Relaxed structures from a DFT study of interstitial F in amorphous In-Zn oxide (In:Zn = 1:2)

They can include metastable forms and reference structures, such as a clean host or a free molecule. Learned potentials proposed many of the starting structures, and made any amorphous part.

A periodic cell (FIn24O84Zn48, charge -1), relaxed in r2SCAN:
157
Lattice="12.4378 0 0 0 12.4378 0 0 0 12.4378" pbc="T T T"
O 12.366 1.974 0.055
In 2.197 2.356 0.147
Zn 4.425 7.574 0.062
In 11.516 8.309 0.209
In 12.384 12.205 0.151
O 2.056 0.2 0.285
O 10.275 12.048 0.425
O 6.547 0.886 0.703
O 4.575 10.777 0.877
Zn 8.407 1.567 1.022
O 7.668 10.067 1.024
Zn 10.305 5.461 1.157
Zn 5.862 2.931 1.448
O 8.497 4.703 1.431
Zn 6.379 11.509 1.393
O 3.737 2.995 1.507
O 9.878 7.468 1.534
O 1.632 5.915 1.658
Zn 7.054 6.008 1.713
Zn 2.926 11.666 1.654
Zn 11.734 2.484 1.826
Zn 1.841 7.948 1.848
In 3.684 5.288 1.969
O 4.279 7.46 2.038
O 12.363 8.415 2.116
O 10.023 1.675 2.239
Zn 4.075 9.402 2.196
O 5.68 4.794 2.258
O 12.269 11.936 2.329
O 11.218 4.346 2.392
O 2.193 9.949 2.382
Zn 10.244 12.147 2.418
O 7.425 2.454 2.616
O 1.126 2.556 2.63
In 8.507 8.981 2.58
O 7.171 7.442 3.048
Zn 0.344 10.163 2.971
In 9.173 3.528 3.13
Zn 11.077 7.434 3.215
O 3.061 0.33 3.324
Zn 1.032 0.649 3.306
In 0.713 4.802 3.294
O 6.176 12.062 3.267
O 9.219 10.851 3.412
In 3.214 2.514 3.604
O 2.812 4.645 3.833
Zn 5.391 7.734 3.823
Zn 6.502 1.463 3.958
O 4.721 9.596 4.002
Zn 4.534 11.635 4.122
Zn 6.103 4.547 4.175
O 9.586 8.033 4.256
O 5.179 2.81 4.425
O 12.195 6.423 4.375
O 8.08 4.882 4.455
Zn 7.404 11.361 4.58
O 11.944 9.735 4.716
Zn 8.16 6.836 4.828
O 9.977 2.724 4.936
O 5.263 6.153 4.944
O 2.504 7.67 4.881
O 0.507 0.664 5.143
Zn 0.659 8.154 5.129
Zn 11.806 2.213 5.345
O 0.325 3.971 5.268
Zn 3.317 5.947 5.269
In 9.855 9.871 5.301
O 7.706 9.725 5.414
O 7.35 0.662 5.522
Zn 9.204 1.126 5.616
In 3.458 9.381 5.713
O 2.863 2.102 5.75
Zn 12.258 11.416 5.828
Zn 2.444 0.173 5.971
O 1.723 10.663 6.031
O 4.214 11.528 6.016
O 10.217 11.97 5.985
Zn 8.424 3.94 6.101
Zn 4.69 2.992 6.343
In 11.795 5.564 6.335
F 5.302 8.345 6.351
In 1.678 3.487 6.837
O 6.374 4.224 6.778
Zn 5.965 6.217 6.816
O 7.779 7.065 6.783
O 3.448 4.724 6.855
O 0.07 7.49 6.885
O 9.986 4.851 7.108
O 12.04 2.331 7.324
In 7.183 9.158 7.304
O 8.509 2.428 7.358
O 9.878 9.494 7.4
Zn 7.13 0.922 7.547
O 2.767 8.645 7.647
O 5.085 1.579 7.777
O 12.161 11.5 7.902
O 0.74 5.121 7.99
Zn 11.37 8.466 8.048
O 7.759 11.566 8.017
In 9.902 11.615 8.076
In 4.593 11.935 8.053
Zn 8.839 6.144 8.172
Zn 1.436 7.075 8.239
In 1.622 10.377 8.153
In 10.308 3.028 8.284
O 5.43 10.014 8.333
O 2.496 12.329 8.274
In 0.421 0.924 8.639
Zn 3.835 5.473 8.643
In 6.677 3.554 8.704
O 5.409 6.752 8.7
O 1.852 2.553 8.762
O 10.28 7.115 9.058
Zn 3.709 2.256 9.183
In 4.155 8.455 9.161
O 10.361 1.1 9.269
O 0.397 9.076 9.308
O 7.56 8.796 9.412
O 4.711 3.944 9.479
O 8.018 4.899 9.532
O 7.077 1.748 9.608
Zn 6.867 10.818 9.65
Zn 0.863 4.024 9.656
O 2.67 6.684 9.686
Zn 9.461 8.8 9.659
O 11.325 3.897 9.951
O 10.048 10.683 9.965
Zn 11.937 10.692 10.137
O 2.862 10.269 10.228
O 5.094 11.873 10.209
Zn 11.075 5.882 10.331
Zn 6.578 7.285 10.272
Zn 8.751 1.027 10.36
O 0.578 12.355 10.462
Zn 2.611 12.282 10.714
O 3.665 1.594 11.036
O 5.14 8.562 11.046
O 7.701 11.942 11.011
Zn 1.53 9.148 11.1
In 5.851 1.139 11.218
Zn 4.754 4.331 11.346
Zn 10.987 2.627 11.374
O 1.724 4.037 11.375
Zn 4.532 10.407 11.42
O 12.368 6.824 11.459
In 8.09 4.375 11.661
O 9.695 8.737 11.653
O 9.112 2.446 11.782
O 9.806 5.633 11.754
In 1.865 6.08 11.775
O 6.242 3.32 11.942
O 7.02 6.419 12.023
O 0.017 10.091 12.009
In 9.03 10.717 11.961
Zn 8.706 7.254 12.25
O 3.935 5.675 12.299
O 2.423 8.063 12.381

A periodic cell (FIn24O84Zn48, charge -1), relaxed in HSE06:
157
Lattice="12.4378 0 0 0 12.4378 0 0 0 12.4378" pbc="T T T"
O 12.359 1.961 0.023
Zn 4.417 7.554 0.04
In 2.178 2.353 0.146
In 11.506 8.329 0.204
In 12.396 12.202 0.161
O 2.054 0.212 0.296
O 10.304 12.018 0.425
O 6.528 0.889 0.691
O 4.578 10.766 0.876
Zn 8.386 1.608 1.005
O 7.686 10.089 1.035
Zn 10.28 5.477 1.173
Zn 5.847 2.939 1.437
Zn 6.369 11.517 1.41
O 3.709 2.996 1.499
O 8.486 4.711 1.452
O 9.876 7.495 1.535
O 1.623 5.909 1.659
Zn 7.027 6.015 1.699
Zn 2.936 11.667 1.651
Zn 11.706 2.508 1.763
Zn 1.823 7.947 1.819
In 3.665 5.29 1.961
O 4.277 7.455 2.027
O 12.354 8.42 2.1
O 10.006 1.674 2.222
O 5.654 4.799 2.246
Zn 4.064 9.393 2.199
O 12.275 11.937 2.329
O 11.211 4.35 2.387
O 2.19 9.945 2.366
Zn 10.247 12.147 2.413
O 7.41 2.466 2.611
O 1.101 2.564 2.63
In 8.505 8.984 2.575
O 7.168 7.453 3.044
Zn 0.344 10.162 2.962
In 9.17 3.512 3.129
Zn 11.082 7.458 3.227
O 3.062 0.338 3.317
Zn 1.029 0.664 3.3
In 0.701 4.791 3.287
O 6.178 12.051 3.292
O 9.216 10.84 3.42
In 3.205 2.517 3.598
O 2.8 4.64 3.814
Zn 5.379 7.721 3.813
Zn 6.506 1.461 3.954
O 4.692 9.584 4.011
Zn 6.107 4.529 4.146
Zn 4.529 11.624 4.131
O 9.568 8.034 4.248
O 5.168 2.802 4.417
O 12.188 6.41 4.372
O 8.08 4.851 4.465
Zn 7.436 11.387 4.606
O 11.934 9.718 4.704
Zn 8.158 6.81 4.804
O 9.992 2.715 4.918
O 5.274 6.131 4.937
O 2.503 7.659 4.922
O 0.513 0.65 5.14
Zn 0.656 8.145 5.143
Zn 11.825 2.218 5.345
O 0.346 3.972 5.274
Zn 3.328 5.926 5.255
In 9.853 9.852 5.296
O 7.364 0.696 5.527
O 7.718 9.758 5.473
Zn 9.223 1.139 5.669
O 2.857 2.105 5.737
In 3.438 9.377 5.718
Zn 12.25 11.408 5.825
Zn 2.426 0.169 5.976
O 1.694 10.63 6.048
O 4.176 11.511 6.021
O 10.218 11.953 5.985
Zn 8.451 3.919 6.118
Zn 4.7 2.967 6.34
In 11.822 5.552 6.33
F 5.28 8.325 6.343
In 1.7 3.482 6.834
O 6.409 4.175 6.815
Zn 5.973 6.162 6.803
O 7.773 7.037 6.768
O 3.469 4.71 6.852
O 0.075 7.466 6.893
O 10.012 4.866 7.111
O 12.046 2.311 7.325
In 7.14 9.084 7.291
O 8.605 2.399 7.374
O 9.919 9.47 7.384
Zn 7.13 0.977 7.554
O 2.778 8.669 7.669
O 5.071 1.542 7.772
O 12.14 11.527 7.916
O 0.774 5.105 7.964
In 9.91 11.539 8.043
In 4.575 11.918 8.049
Zn 11.391 8.44 8.068
O 7.814 11.658 8.053
Zn 8.86 6.155 8.172
Zn 1.462 7.067 8.22
In 1.613 10.384 8.156
O 2.485 12.32 8.25
In 10.365 3.066 8.292
O 5.445 10.02 8.309
Zn 3.829 5.469 8.646
In 0.425 0.926 8.652
O 5.404 6.747 8.68
O 1.852 2.543 8.753
In 6.656 3.612 8.767
O 10.279 7.131 9.083
In 4.173 8.453 9.147
Zn 3.709 2.236 9.179
O 0.4 9.105 9.308
O 7.556 8.786 9.379
O 10.469 1.26 9.476
O 4.688 3.938 9.488
O 7.054 1.79 9.606
O 7.966 4.978 9.566
Zn 6.892 10.841 9.611
Zn 0.871 4.016 9.654
O 2.669 6.683 9.683
Zn 9.448 8.813 9.667
O 11.348 3.947 9.953
O 10.048 10.702 9.953
Zn 11.934 10.707 10.147
O 2.871 10.293 10.241
O 5.12 11.868 10.192
Zn 8.725 1.049 10.337
Zn 6.582 7.257 10.258
Zn 11.067 5.889 10.365
O 0.59 12.356 10.465
Zn 2.604 12.279 10.736
O 3.673 1.583 11.037
O 5.135 8.55 11.021
O 7.71 11.953 11.005
Zn 1.54 9.158 11.096
In 5.851 1.131 11.211
Zn 10.977 2.454 11.216
O 1.758 4.036 11.371
Zn 4.701 4.284 11.367
Zn 4.551 10.401 11.411
O 12.366 6.835 11.487
In 8.094 4.387 11.686
O 9.69 8.772 11.658
O 9.089 2.47 11.783
O 9.782 5.66 11.771
In 1.853 6.075 11.78
O 6.24 3.335 11.937
O 7.018 6.448 12.044
O 0.024 10.092 12.008
In 9.026 10.741 11.965
O 3.915 5.664 12.302
Zn 8.709 7.279 12.256
O 2.423 8.05 12.365
